Relaxed point defects in LiCdCuGeS4 (I-4)

Each is one defect in a periodic cell, named by the atoms that it adds and removes. Nearby atoms may have rearranged, and its site needn't be the most stable one. Unless it was free, the lattice is the bulk crystal's, which may come from another functional.

Cu in place of one S atom (Cd6Cu7Ge6Li6S23, charge -1), loosely relaxed in r2SCAN:
48
Lattice="2.6983 -8.0948 -5.6079 -2.6983 8.0948 -5.6079 10.7931 0 0" pbc="T T T"
S 4.057 -1.26 -9.733
S 9.416 -1.296 -9.676
S 6.757 1.223 -9.707
S 1.315 1.257 -9.718
Ge 2.653 -0.045 -8.46
Cu 5.486 2.678 -8.47
Cu 10.755 -2.714 -8.379
Ge 8.15 0.035 -8.362
Cu -0.068 2.608 -8.381
Cu 5.32 -2.639 -8.345
S 4.013 1.319 -7.289
S 9.257 -4.044 -7.162
S 6.851 -1.366 -7.168
S 1.319 -1.266 -7.175
S 1.433 4.012 -7.205
S 6.784 4.029 -7.106
S 9.431 1.261 -7.042
S 3.847 -3.712 -6.927
Li 2.712 2.591 -5.899
Cd 10.817 -5.398 -5.642
Cd 5.283 -5.22 -5.579
Li 8.176 -2.565 -5.591
Cd 5.384 -0.003 -5.633
Li 8.166 2.694 -5.612
Cd -0.041 5.323 -5.588
Cd 5.264 5.402 -5.566
Li 2.487 -2.544 -5.512
Cd 0.967 0.219 -4.961
S 6.885 -3.956 -4.087
S 4.11 -1.526 -4.085
S 9.598 -1.302 -4.124
S 6.74 1.451 -4.058
S 1.321 -3.964 -3.999
S 3.789 3.831 -4.049
S 9.388 3.98 -4.007
Cu 2.276 1.956 -3.523
Cu 2.681 -0.333 -2.869
Ge 5.473 -2.748 -2.821
Ge 10.72 -2.691 -2.787
Cu 8.188 0.026 -2.806
Ge 5.337 2.679 -2.832
Ge 0.207 2.821 -2.796
S 3.852 1.369 -1.699
S 6.652 -1.275 -1.582
S 9.584 1.407 -1.557
S 1.213 -1.353 -1.504
Li 5.296 0.057 -0.075
Li 10.709 0.016 -0.01

Cu in place of one S atom (Cd6Cu7Ge6Li6S23, charge -3), loosely relaxed in r2SCAN:
48
Lattice="2.6983 -8.0948 -5.6079 -2.6983 8.0948 -5.6079 10.7931 0 0" pbc="T T T"
S 1.287 1.273 -9.814
S 9.304 -1.437 -9.729
S 4.01 -1.073 -9.734
S 6.695 1.17 -9.715
Ge 2.6 0.052 -8.465
Cu -0.186 2.506 -8.544
Cu 5.478 2.694 -8.465
Cu 10.796 -2.731 -8.377
Ge 8.094 -0.06 -8.416
Cu 5.117 -2.556 -8.261
S 1.315 3.997 -7.509
S 3.975 1.392 -7.253
S 6.791 -1.422 -7.174
S 1.3 -1.213 -7.195
S 9.408 -4.049 -7.082
S 9.4 1.182 -7.134
S 6.769 3.99 -7.044
S 3.756 -3.752 -6.849
Li 2.417 2.588 -6.071
Cd 5.378 -5.268 -5.712
Cd 10.797 -5.473 -5.62
Li 8.265 -2.576 -5.641
Cd 5.463 0.101 -5.626
Li 8.218 2.606 -5.604
Li 8.035 7.936 -5.596
Li 2.444 -2.494 -5.489
Cd 0.278 5.137 -5.471
Cd 4.982 5.062 -5.374
Cd 0.984 0.197 -4.842
S 2.841 4.092 -4.395
S 6.903 -3.954 -4.158
S 4.108 -1.43 -4.129
S 9.643 -1.375 -4.055
S 12.073 -3.977 -4.029
S 6.986 1.28 -4.048
S 9.456 3.928 -4
Cu 2.363 2.022 -3.57
Ge 5.53 2.916 -3.186
Ge 5.459 -2.736 -2.921
Cu 2.708 -0.286 -2.756
Ge 10.755 -2.748 -2.702
Cu 8.23 -0.123 -2.721
Ge 0.211 2.699 -2.715
S 3.954 1.48 -1.853
S 6.657 -1.405 -1.556
S 9.594 1.287 -1.455
S 1.326 -1.492 -1.417
Li 5.251 0.103 -0.256

Cu in place of one S atom (Cd6Cu7Ge6Li6S23, charge +2, atomic moments summing to 0.8 μB), loosely relaxed in r2SCAN:
48
Lattice="2.6983 -8.0948 -5.6079 -2.6983 8.0948 -5.6079 10.7931 0 0" pbc="T T T"
S 4.102 -1.261 -9.707
S 9.47 -1.263 -9.688
S 1.292 1.186 -9.656
S 6.698 1.256 -9.72
Ge 2.741 -0.016 -8.451
Ge 8.07 0.011 -8.475
Cu 5.377 -2.678 -8.377
Cu 10.798 -2.68 -8.411
Cu 0.028 2.679 -8.407
Cu 5.444 2.662 -8.39
S 9.353 -4.013 -7.17
S 1.542 -1.442 -7.178
S 6.894 -1.393 -7.184
S 3.974 1.339 -7.169
S 9.322 1.388 -7.191
S 3.873 -3.9 -7.092
S 1.431 4.024 -7.147
S 6.836 4.042 -7.149
Cd 10.531 -0.352 -5.935
Li 2.721 2.675 -5.739
Cd 5.377 5.469 -5.659
Li 7.999 -8.035 -5.643
Cd 10.81 -5.398 -5.624
Li 8.081 -2.715 -5.586
Cd 5.453 -0.022 -5.647
Li 8.108 2.731 -5.622
Cd -0.035 5.425 -5.62
Li 2.64 -2.647 -5.47
Cd 5.242 -5.257 -5.412
S 4.115 -1.495 -4.089
S 6.816 1.428 -4.092
S 3.988 3.891 -4.092
S 9.391 3.988 -4.074
S 1.375 -3.978 -4.045
S 6.834 -3.968 -4.008
S 9.416 -1.423 -4.031
Ge 0.011 2.658 -2.928
Ge 5.489 2.7 -2.863
Ge 5.443 -2.725 -2.772
Ge 10.808 -2.714 -2.81
Cu 8.109 0.026 -2.766
Cu 2.398 2.739 -2.741
Cu 2.999 -0.314 -2.555
S 1.237 -1.272 -1.581
S 9.551 1.355 -1.575
S 3.989 1.46 -1.638
S 6.606 -1.262 -1.544
Li 10.75 0.013 -0.04

Cu in place of one S atom (Cd6Cu7Ge6Li6S23, charge -2, atomic moments summing to 0.7 μB), loosely relaxed in r2SCAN:
48
Lattice="2.6983 -8.0948 -5.6079 -2.6983 8.0948 -5.6079 10.7931 0 0" pbc="T T T"
Li 10.713 0.002 -11.213
S 9.401 -1.324 -9.7
S 4.049 -1.21 -9.733
S 6.76 1.221 -9.725
S 1.294 1.272 -9.705
Ge 2.652 -0.01 -8.451
Cu 5.481 2.676 -8.488
Cu 10.792 -2.687 -8.369
Cu 5.267 -2.627 -8.356
Ge 8.139 0.009 -8.383
Cu -0.08 2.598 -8.366
S 4.017 1.345 -7.276
S 6.829 -1.382 -7.19
S 1.337 -1.243 -7.172
S 1.42 4.03 -7.239
S 9.379 -3.942 -7.072
S 9.427 1.23 -7.057
S 6.772 4.002 -7.097
S 3.826 -3.705 -6.91
Li 2.668 2.614 -5.916
Cd 10.836 -5.376 -5.642
Cd 5.282 -5.249 -5.612
Li 8.193 -2.544 -5.595
Cd 5.433 0.032 -5.624
Li 8.193 2.672 -5.616
Cd -0.004 5.324 -5.57
Li 2.475 -2.533 -5.496
Cd 5.195 5.336 -5.541
Cd 0.963 0.224 -4.933
S 6.875 -3.957 -4.112
S 4.107 -1.5 -4.096
S 9.612 -1.325 -4.103
S 6.872 1.384 -4.112
S 3.608 3.887 -4.117
S 1.344 -3.973 -3.973
S 9.413 3.978 -4.008
Cu 2.314 1.955 -3.519
Ge 5.474 -2.733 -2.845
Ge 10.718 -2.722 -2.77
Cu 2.656 -0.361 -2.837
Cu 8.214 0.015 -2.81
Ge 5.373 2.715 -2.848
Ge 0.226 2.805 -2.783
S 3.763 1.302 -1.667
S 6.661 -1.283 -1.587
S 1.195 -1.39 -1.477
S 9.604 1.394 -1.536
Li 5.272 0.079 -0.123

Cu in place of one Ge atom (Cd6Cu7Ge5Li6S24, charge -3), relaxed in r2SCAN:
48
Lattice="2.6983 -8.0948 -5.6079 -2.6983 8.0948 -5.6079 10.7931 0 0" pbc="T T T"
S 4.063 -1.263 -9.713
S 1.351 1.256 -9.691
S 6.706 1.272 -9.657
S 9.468 -1.241 -9.615
Cu 10.801 -2.775 -8.469
Cu 5.359 -2.7 -8.352
Ge 2.692 -0.031 -8.435
Ge 8.097 0.039 -8.391
Cu 0.001 2.698 -8.418
Cu 5.399 2.697 -8.393
S 1.418 -1.387 -7.192
S 6.841 -1.356 -7.153
S 3.961 1.35 -7.169
S 6.837 4.045 -7.169
S 9.339 -4.033 -7.133
S 3.932 -3.929 -7.118
S 9.356 1.39 -7.127
S 1.44 4.004 -7.127
Cd 10.879 -5.51 -5.696
Cd 5.316 -5.285 -5.694
Li 2.73 -2.685 -5.626
Li 8.084 -2.705 -5.611
Cd 5.361 -0.031 -5.578
Li 2.709 2.654 -5.595
Li 8.088 2.741 -5.594
Cd 5.434 5.425 -5.578
Cd 0.14 0.093 -5.543
Cd -0.138 5.299 -5.541
S 1.348 -3.956 -4.084
S 9.429 -1.438 -4.105
S 6.761 1.424 -4.058
S 1.459 1.485 -4.097
S 9.339 3.907 -4.094
S 4.035 3.97 -4.058
S 6.789 -3.973 -4.048
S 4.026 -1.462 -4.006
Cu 2.688 0.071 -2.857
Ge 5.399 -2.738 -2.781
Ge 10.803 -2.666 -2.826
Cu 0.005 2.693 -2.784
Ge 5.397 2.697 -2.798
Cu 8.134 0.004 -2.75
S 1.283 -1.314 -1.581
S 6.654 -1.343 -1.544
S 9.561 1.228 -1.508
S 4.154 1.331 -1.525
Li 5.408 0.004 -0.003
Li 10.764 -0.014 -0.016

Cu in place of one Ge atom (Cd6Cu7Ge5Li6S24, charge -2, atomic moments summing to 0.8 μB), relaxed in r2SCAN:
48
Lattice="2.6983 -8.0948 -5.6079 -2.6983 8.0948 -5.6079 10.7931 0 0" pbc="T T T"
S 4.064 -1.23 -9.707
S 1.341 1.27 -9.708
S 6.727 1.288 -9.655
S 9.466 -1.199 -9.647
Cu 5.407 -2.659 -8.389
Cu 10.769 -2.699 -8.448
Ge 2.688 0.003 -8.437
Ge 8.106 0.055 -8.387
Cu 0.002 2.697 -8.42
Cu 5.398 2.697 -8.391
S 3.97 -3.908 -7.191
S 1.411 -1.337 -7.177
S 3.946 1.367 -7.156
S 6.85 4.027 -7.156
S 9.326 -4.029 -7.141
S 6.864 -1.34 -7.145
S 9.366 1.398 -7.115
S 1.43 3.997 -7.115
Cd 10.867 -5.499 -5.717
Cd 5.325 -5.297 -5.718
Li 2.712 -2.699 -5.667
Li 8.116 -8.077 -5.603
Li 8.076 -2.718 -5.602
Cd 5.355 -0.032 -5.591
Li 2.688 2.65 -5.556
Li 8.108 2.743 -5.557
Cd 5.44 5.426 -5.591
Cd 0.107 0.09 -5.501
Cd -0.104 5.304 -5.502
S 1.36 -3.97 -4.1
S 9.431 -1.471 -4.099
S 6.753 1.421 -4.071
S 4.043 3.973 -4.071
S 6.767 -3.989 -4.047
S 4.028 -1.502 -4.039
S 1.472 1.438 -4.005
S 9.325 3.956 -4.005
Ge 5.388 -2.755 -2.78
Ge 10.806 -2.704 -2.828
Cu 2.725 -0.002 -2.839
Cu 8.087 -0.042 -2.781
Cu 0.001 2.697 -2.763
Ge 5.399 2.697 -2.811
S 1.29 -1.363 -1.569
S 9.523 1.208 -1.584
S 6.629 -1.36 -1.537
S 4.168 1.329 -1.533
Li 10.782 -0.001 -0.059

Cd in place of one S atom (Cd7Cu6Ge6Li6S23, charge +2), relaxed in r2SCAN:
48
Lattice="2.6983 -8.0948 -5.6079 -2.6983 8.0948 -5.6079 10.7931 0 0" pbc="T T T"
S 4.081 -1.227 -9.663
S 6.69 1.255 -9.651
S 9.494 -1.212 -9.614
S 1.308 1.252 -9.629
Cu 5.348 -2.67 -8.383
Cu 10.765 -2.689 -8.361
Ge 2.689 -0.007 -8.413
Ge 8.067 0.02 -8.396
Cu -0.011 2.683 -8.378
Cu 5.384 2.632 -8.322
S 6.884 -1.423 -7.158
S 9.32 -4.021 -7.113
S 3.894 -3.947 -7.109
S 1.479 -1.407 -7.137
S 3.955 1.276 -7.071
S 9.305 1.414 -7.12
S 1.421 4.032 -7.141
S 6.789 4.053 -7.105
Li 3.454 3.344 -6.307
Cd 10.621 -0.202 -5.779
Li 8.025 -8.044 -5.617
Li 13.474 -8.047 -5.583
Cd 10.789 -5.398 -5.569
Li 2.624 -2.723 -5.555
Cd 5.516 -0.047 -5.597
Li 8.073 2.747 -5.577
Cd -0.008 5.413 -5.561
Cd 5.434 5.565 -5.59
Cd 5.302 -5.312 -5.536
Li 8.085 -2.704 -5.533
S 4.057 -1.502 -4.136
S 3.973 3.918 -4.056
S 1.356 -3.958 -4.005
S 6.789 -3.989 -3.99
S 9.414 -1.399 -3.995
S 6.792 1.45 -4.034
S 9.366 4.007 -4.039
Cd 2.194 1.845 -3.895
Ge 5.39 -2.708 -2.805
Ge 10.78 -2.709 -2.773
Ge 5.443 2.707 -2.801
Ge -0.035 2.75 -2.813
Cu 8.091 0.035 -2.732
Cu 2.976 -0.388 -2.549
S 4.01 1.387 -1.611
S 1.222 -1.295 -1.514
S 6.585 -1.291 -1.533
S 9.549 1.363 -1.525

Cd in place of one S atom (Cd7Cu6Ge6Li6S23, charge -2), loosely relaxed in r2SCAN:
48
Lattice="2.6983 -8.0948 -5.6079 -2.6983 8.0948 -5.6079 10.7931 0 0" pbc="T T T"
S 1.298 1.273 -9.785
S 9.322 -1.423 -9.718
S 4.041 -1.098 -9.732
S 6.707 1.17 -9.651
Ge 2.631 0.037 -8.48
Cu -0.15 2.529 -8.534
Cu 10.732 -2.774 -8.408
Ge 8.089 -0.098 -8.393
Cu 5.468 2.708 -8.434
Cu 5.127 -2.573 -8.256
S 1.29 4.061 -7.508
S 1.358 -1.332 -7.277
S 4.01 1.344 -7.247
S 6.805 -1.455 -7.146
S 9.405 1.216 -7.125
S 6.787 4.002 -7.05
S 9.408 -4.044 -7.035
S 3.773 -3.754 -6.834
Li 2.633 2.812 -6.237
Cd 5.388 -5.292 -5.707
Li 8.243 -2.61 -5.597
Cd 5.522 0.103 -5.613
Li 8.203 2.633 -5.601
Li 8.022 7.977 -5.563
Cd 10.767 -5.442 -5.537
Li 2.461 -2.471 -5.472
Cd 0.247 5.161 -5.455
Cd 0.479 0.235 -5.411
Cd 5.034 5.124 -5.43
S 2.944 4.118 -4.396
S 6.878 -3.957 -4.133
S 4.108 -1.4 -4.135
S 7.016 1.302 -4.051
S 12.103 -3.952 -4.01
S 9.606 -1.384 -4.048
S 9.429 3.925 -3.994
Cd 2.143 1.683 -3.846
Ge 5.569 2.934 -3.155
Ge 5.459 -2.705 -2.924
Ge 10.769 -2.728 -2.708
Cu 8.234 -0.091 -2.724
Ge 0.079 2.746 -2.61
Cu 2.944 -0.442 -2.454
S 4.024 1.435 -1.77
S 6.668 -1.378 -1.576
S 1.288 -1.466 -1.375
S 9.53 1.307 -1.399
Li 5.328 0.093 -0.185

Cd in place of one S atom (Cd7Cu6Ge6Li6S23, charge -1, atomic moments summing to 0.7 μB), loosely relaxed in r2SCAN:
48
Lattice="2.6983 -8.0948 -5.6079 -2.6983 8.0948 -5.6079 10.7931 0 0" pbc="T T T"
Li 10.694 0.021 -11.2
S 4.054 -1.245 -9.755
S 9.406 -1.305 -9.698
S 6.723 1.21 -9.688
S 1.288 1.252 -9.702
Ge 2.655 -0.047 -8.489
Cu 10.704 -2.756 -8.42
Cu 5.256 -2.651 -8.369
Ge 8.097 -0.028 -8.396
Cu -0.071 2.609 -8.407
Cu 5.447 2.671 -8.445
S 1.381 -1.399 -7.275
S 4.032 1.255 -7.278
S 1.387 4.031 -7.256
S 6.831 -1.432 -7.191
S 9.336 -3.975 -7.069
S 9.384 1.276 -7.097
S 6.773 4.006 -7.109
S 3.842 -3.747 -6.922
Li 3.033 2.941 -6.165
Cd 10.771 -5.375 -5.589
Cd 5.287 -5.293 -5.618
Li 8.14 -2.614 -5.577
Cd 5.47 -0.01 -5.621
Li 8.148 2.678 -5.618
Cd -0.029 5.306 -5.558
Cd 5.243 5.372 -5.56
Li 2.493 -2.552 -5.51
Cd 0.4 0.163 -5.504
S 3.656 3.931 -4.151
S 6.832 -3.982 -4.086
S 4.08 -1.496 -4.106
S 9.523 -1.361 -4.093
S 6.874 1.368 -4.12
S 1.341 -3.961 -3.993
S 9.366 3.946 -4.028
Cd 2.068 1.587 -3.938
Ge 5.442 -2.731 -2.851
Ge 5.385 2.701 -2.866
Ge 10.718 -2.721 -2.791
Cu 8.171 0.01 -2.793
Ge 0.087 2.807 -2.7
Cu 2.888 -0.506 -2.511
S 6.643 -1.306 -1.594
S 3.875 1.283 -1.596
S 1.157 -1.383 -1.46
S 9.514 1.379 -1.484
Li 5.324 0.042 -0.088

Cd in place of one Ge atom (Cd7Cu6Ge5Li6S24, charge -2), loosely relaxed in r2SCAN:
48
Lattice="2.6983 -8.0948 -5.6079 -2.6983 8.0948 -5.6079 10.7931 0 0" pbc="T T T"
S 4.08 -1.263 -9.711
S 1.349 1.247 -9.684
S 9.444 -1.225 -9.613
S 6.684 1.265 -9.64
Cu 5.43 -2.652 -8.393
Cu 10.746 -2.714 -8.428
Ge 2.701 -0.038 -8.434
Ge 8.09 0.053 -8.391
Cu 0.002 2.698 -8.427
Cu 5.4 2.696 -8.379
S 1.438 -1.411 -7.198
S 3.971 1.334 -7.178
S 6.826 4.059 -7.177
S 9.333 -4.028 -7.129
S 6.869 -1.336 -7.137
S 9.356 1.404 -7.139
S 1.441 3.99 -7.139
S 4.074 -3.808 -6.994
Li 8.11 -8.093 -5.608
Cd 10.816 -5.463 -5.632
Cd 5.378 -5.33 -5.631
Li 8.082 -2.703 -5.607
Li 2.708 -2.647 -5.578
Cd 0.083 0.031 -5.606
Cd 5.365 -0.034 -5.578
Li 2.761 2.681 -5.648
Li 8.035 2.711 -5.646
Cd -0.082 5.364 -5.603
Cd 5.431 5.429 -5.578
Li 8.087 8.045 -5.575
S 1.592 1.343 -4.232
S 9.205 4.045 -4.228
S 1.352 -3.945 -4.076
S 9.415 -1.435 -4.105
S 6.756 1.428 -4.057
S 4.037 3.968 -4.06
S 6.811 -3.966 -4.03
S 4.051 -1.475 -4.006
Ge 5.404 -2.752 -2.783
Ge 10.792 -2.662 -2.826
Cu 2.744 0.009 -2.818
Cu 8.063 -0.045 -2.79
Cd 0.004 2.693 -2.798
Ge 5.396 2.699 -2.797
S 1.262 -1.29 -1.59
S 6.625 -1.364 -1.529
S 4.161 1.327 -1.523
S 9.419 1.107 -1.387

Cd in place of one Ge atom (Cd7Cu6Ge5Li6S24, charge -1, atomic moments summing to 0.8 μB), loosely relaxed in r2SCAN:
48
Lattice="2.6983 -8.0948 -5.6079 -2.6983 8.0948 -5.6079 10.7931 0 0" pbc="T T T"
Li 10.785 -0.04 -11.18
S 4.08 -1.261 -9.712
S 1.344 1.246 -9.679
S 9.449 -1.235 -9.627
S 6.697 1.254 -9.627
Cu 5.434 -2.659 -8.408
Cu 10.755 -2.71 -8.443
Ge 2.704 -0.033 -8.437
Ge 8.1 0.041 -8.373
Cu 0.002 2.698 -8.425
Cu 5.399 2.697 -8.385
S 1.447 -1.418 -7.199
S 3.97 1.337 -7.178
S 6.825 4.056 -7.176
S 9.346 -4.038 -7.127
S 6.876 -1.353 -7.134
S 9.365 1.4 -7.137
S 1.431 3.994 -7.137
S 4.091 -3.808 -7.008
Li 8.105 -8.081 -5.601
Cd 10.82 -5.467 -5.608
Cd 5.374 -5.327 -5.607
Li 2.709 -2.659 -5.574
Li 8.087 -2.714 -5.6
Cd 0.078 0.016 -5.612
Cd 5.376 -0.032 -5.592
Li 2.765 2.693 -5.649
Li 8.031 2.701 -5.648
Cd -0.075 5.378 -5.611
Cd 5.419 5.427 -5.592
S 1.586 1.344 -4.237
S 9.212 4.048 -4.235
S 1.357 -3.945 -4.07
S 9.415 -1.439 -4.104
S 6.752 1.427 -4.057
S 4.043 3.968 -4.058
S 6.797 -3.954 -4.017
S 4.045 -1.465 -4.02
Ge 5.394 -2.741 -2.765
Ge 10.789 -2.668 -2.827
Cu 2.737 0.007 -2.834
Cu 8.06 -0.04 -2.802
Cd 0.003 2.695 -2.782
Ge 5.397 2.698 -2.794
S 1.254 -1.283 -1.59
S 6.618 -1.347 -1.527
S 4.148 1.338 -1.521
S 9.403 1.107 -1.4

Ge in place of one S atom (Cd6Cu6Ge7Li6S23, charge -2), loosely relaxed in r2SCAN:
48
Lattice="2.6983 -8.0948 -5.6079 -2.6983 8.0948 -5.6079 10.7931 0 0" pbc="T T T"
S 4.042 -1.295 -9.701
S 9.45 -1.214 -9.674
S 1.323 1.25 -9.704
S 6.679 1.244 -9.726
Cu 5.33 -2.717 -8.35
Cu 10.737 -2.685 -8.415
Ge 2.661 -0.039 -8.441
Ge 8.051 0.027 -8.429
Cu -0.021 2.658 -8.404
Cu 5.418 2.703 -8.444
S 1.381 -1.359 -7.194
S 6.806 -1.356 -7.156
S 3.986 1.336 -7.238
S 9.317 1.334 -7.161
S 1.461 3.992 -7.182
S 3.857 -3.95 -7.073
S 9.332 -4.011 -7.126
S 6.849 3.984 -7.138
Li 2.946 2.893 -5.812
Cd 5.342 -5.351 -5.677
Cd 10.823 -5.409 -5.621
Li 8.066 -2.69 -5.623
Li 2.631 -2.605 -5.586
Cd 5.339 0.004 -5.583
Li 8.14 2.676 -5.579
Cd -0.039 5.234 -5.558
Cd 5.436 5.41 -5.608
Li 2.7 8.027 -5.61
Cd 0.068 0.14 -5.458
Ge 1.72 1.524 -4.237
S 6.79 -3.986 -4.098
S 9.385 -1.505 -4.053
S 1.365 -3.948 -4.046
S 3.996 -1.42 -4.018
S 6.757 1.433 -4.047
S 9.334 3.937 -3.996
S 4.061 4.013 -4.019
Ge 5.39 -2.724 -2.855
Ge 0.118 2.598 -2.923
Ge 10.781 -2.695 -2.791
Cu 8.115 -0.016 -2.77
Ge 5.399 2.7 -2.781
Cu 2.694 0.004 -2.736
S 6.643 -1.361 -1.555
S 1.27 -1.375 -1.498
S 4.198 1.323 -1.476
S 9.52 1.319 -1.524
Li 10.775 0.01 -0.034

Ge in place of one S atom (Cd6Cu6Ge7Li6S23, charge -1, atomic moments summing to 0.5 μB), loosely relaxed in r2SCAN:
48
Lattice="2.6983 -8.0948 -5.6079 -2.6983 8.0948 -5.6079 10.7931 0 0" pbc="T T T"
S 4.047 -1.293 -9.703
S 9.44 -1.229 -9.688
S 1.317 1.247 -9.7
S 6.684 1.242 -9.721
Cu 5.335 -2.714 -8.365
Cu 10.756 -2.693 -8.439
Ge 2.671 -0.036 -8.448
Ge 8.047 0.01 -8.443
Cu -0.024 2.679 -8.436
Cu 5.428 2.697 -8.431
S 9.322 -3.988 -7.16
S 1.386 -1.362 -7.209
S 6.82 -1.377 -7.167
S 3.985 1.326 -7.223
S 9.274 1.39 -7.207
S 1.451 3.994 -7.178
S 6.846 4.027 -7.155
S 3.856 -3.929 -7.072
Li 2.862 2.767 -5.785
Cd 5.329 -5.341 -5.651
Cd 10.785 -5.381 -5.623
Li 8.085 -2.674 -5.609
Li 2.619 -2.597 -5.586
Cd 5.373 -0.013 -5.594
Cd 0.063 0.218 -5.628
Li 8.102 2.698 -5.593
Cd -0.046 5.306 -5.592
Cd 5.396 5.371 -5.58
Li 2.726 8.009 -5.59
S 6.796 -3.982 -4.08
S 1.356 -3.929 -4.065
S 9.433 -1.426 -4.102
S 6.751 1.439 -4.053
S 4.055 -1.474 -4.021
Ge 1.645 1.324 -4.04
S 3.987 3.934 -4.03
S 9.366 3.944 -4.033
Ge 5.432 -2.741 -2.817
Ge 10.774 -2.665 -2.823
Cu 8.12 -0.011 -2.797
Ge 0.062 2.659 -2.846
Ge 5.396 2.694 -2.779
Cu 2.875 -0.067 -2.621
S 6.668 -1.358 -1.553
S 1.262 -1.334 -1.526
S 9.509 1.338 -1.527
S 4.239 1.346 -1.411
Li 10.762 0.015 -0.03

Ge in place of one Li atom (Cd6Cu6Ge7Li5S24, charge +3), loosely relaxed in r2SCAN:
48
Lattice="2.6983 -8.0948 -5.6079 -2.6983 8.0948 -5.6079 10.7931 0 0" pbc="T T T"
Ge 0.001 -0.003 -11.199
S 9.513 -1.277 -9.789
S 1.28 1.269 -9.787
S 4.09 -1.277 -9.695
S 6.704 1.27 -9.695
Cu 10.812 -2.712 -8.484
Cu -0.024 2.708 -8.48
Cu 5.42 -2.696 -8.409
Ge 2.737 -0.106 -8.395
Ge 8.056 0.097 -8.394
Cu 5.373 2.69 -8.408
S 9.369 -3.978 -7.207
S 1.393 -1.39 -7.194
S 6.883 -1.364 -7.202
S 3.911 1.357 -7.202
S 9.401 1.381 -7.193
S 1.425 3.971 -7.209
S 3.943 -3.973 -7.142
S 6.851 3.965 -7.141
Cd 5.499 -5.289 -5.693
Cd 5.294 5.279 -5.694
Li 8.104 -2.684 -5.617
Li 2.677 -2.641 -5.613
Cd 0.002 -0.004 -5.589
Cd 5.396 -0.005 -5.608
Li 8.118 2.633 -5.611
Li 2.69 2.677 -5.618
Li 2.699 8.091 -5.608
Cd 10.711 -5.263 -5.534
Cd 0.083 5.255 -5.534
S 6.777 -3.937 -4.049
S 1.365 -3.846 -4.03
S 3.995 -1.429 -4.045
S 9.377 -1.392 -4.016
S 1.418 1.386 -4.016
S 6.796 1.421 -4.047
S 9.43 3.839 -4.028
S 4.016 3.929 -4.049
Ge 5.374 -2.698 -2.818
Ge 10.672 -2.719 -2.816
Ge 0.12 2.709 -2.812
Ge 5.421 2.691 -2.816
Cu 2.74 -0.011 -2.728
Cu 8.052 0.003 -2.73
S 6.6 -1.339 -1.526
S 4.194 1.333 -1.526
S 1.254 -1.276 -1.423
S 9.539 1.267 -1.42

Ge in place of one Cu atom (Cd6Cu5Ge7Li6S24, charge +3), loosely relaxed in r2SCAN:
48
Lattice="2.6983 -8.0948 -5.6079 -2.6983 8.0948 -5.6079 10.7931 0 0" pbc="T T T"
S 9.498 -1.255 -9.706
S 4.043 -1.207 -9.659
S 1.312 1.349 -9.662
S 6.709 1.274 -9.673
Ge 8.062 -0.053 -8.528
Cu 5.402 -2.67 -8.406
Cu 10.761 -2.724 -8.421
Ge -0.002 2.696 -8.406
Cu 5.397 2.698 -8.398
Ge 2.735 -0.031 -8.298
S 3.91 -3.969 -7.176
S 9.331 -4.012 -7.154
S 1.39 -1.383 -7.164
S 6.875 -1.335 -7.159
S 9.43 1.386 -7.164
S 1.362 4.009 -7.17
S 3.938 1.417 -7.136
S 6.855 3.98 -7.137
Cd 10.729 -5.515 -5.747
Cd 5.462 -5.281 -5.749
Li 2.701 -2.691 -5.641
Li 8.1 -2.705 -5.619
Cd 5.403 0.032 -5.603
Li 2.708 2.7 -5.57
Li 8.082 2.696 -5.569
Cd 5.391 5.361 -5.603
Cd 0.113 -0.034 -5.478
Cd -0.114 5.427 -5.479
S 1.389 -4.048 -4.056
S 6.781 -3.975 -4.065
S 3.993 -1.447 -4.096
S 9.448 -1.497 -4.049
S 6.781 1.427 -4.048
S 1.417 1.486 -4.037
S 9.376 3.908 -4.037
S 4.01 3.967 -4.05
Ge 5.433 -2.644 -2.918
Cu 2.729 0.023 -2.813
Cu 8.087 -0.032 -2.798
Ge 0.001 2.698 -2.799
Ge 5.397 2.701 -2.817
Ge 10.76 -2.67 -2.689
S 1.307 -1.315 -1.554
S 4.165 1.311 -1.551
S 9.58 1.27 -1.57
S 6.62 -1.363 -1.548
Li 5.39 0.005 -0.011
Li 10.791 -0.004 -0.032

Ge in place of one Cu atom (Cd6Cu5Ge7Li6S24, charge +2, atomic moments summing to 0.7 μB), relaxed in r2SCAN:
48
Lattice="2.6983 -8.0948 -5.6079 -2.6983 8.0948 -5.6079 10.7931 0 0" pbc="T T T"
S 1.446 1.168 -9.752
S 4.117 -1.294 -9.665
S 9.478 -1.255 -9.671
S 6.701 1.256 -9.657
Ge 8.047 -0.057 -8.466
Ge 0 2.698 -8.485
Cu 5.412 -2.738 -8.39
Cu 10.78 -2.722 -8.416
Ge 2.783 -0.079 -8.364
Cu 5.397 2.697 -8.39
S 9.325 -4.007 -7.163
S 1.433 -1.392 -7.169
S 6.838 -1.384 -7.151
S 3.952 1.372 -7.152
S 6.842 4.022 -7.152
S 3.927 -4.009 -7.143
S 9.332 1.326 -7.109
S 1.462 4.07 -7.109
Cd 10.714 -5.469 -5.692
Cd 5.476 -5.326 -5.693
Li 2.723 -2.662 -5.639
Li 8.101 -2.701 -5.609
Cd 5.406 0.012 -5.592
Li 2.73 2.669 -5.581
Li 8.063 2.726 -5.58
Cd 5.387 5.382 -5.592
Cd 0.091 -0.037 -5.531
Cd -0.091 5.433 -5.531
S 12.045 -3.867 -4.144
S 4.013 -1.445 -4.062
S 9.374 -1.406 -4.058
S 6.777 1.451 -4.061
S 4.016 3.944 -4.062
S 6.79 -3.956 -4.049
S 1.396 1.473 -4.047
S 9.397 3.921 -4.047
Ge 5.445 -2.642 -2.858
Ge 10.709 -2.621 -2.756
Cu 2.711 0.023 -2.808
Cu 8.079 0.037 -2.782
Ge 0 2.698 -2.794
Ge 5.396 2.698 -2.814
S 1.265 -1.308 -1.561
S 4.167 1.307 -1.556
S 6.653 -1.315 -1.543
S 9.564 1.309 -1.535
Li 5.391 0.001 -0.001
Li 10.769 -0.037 -0.031
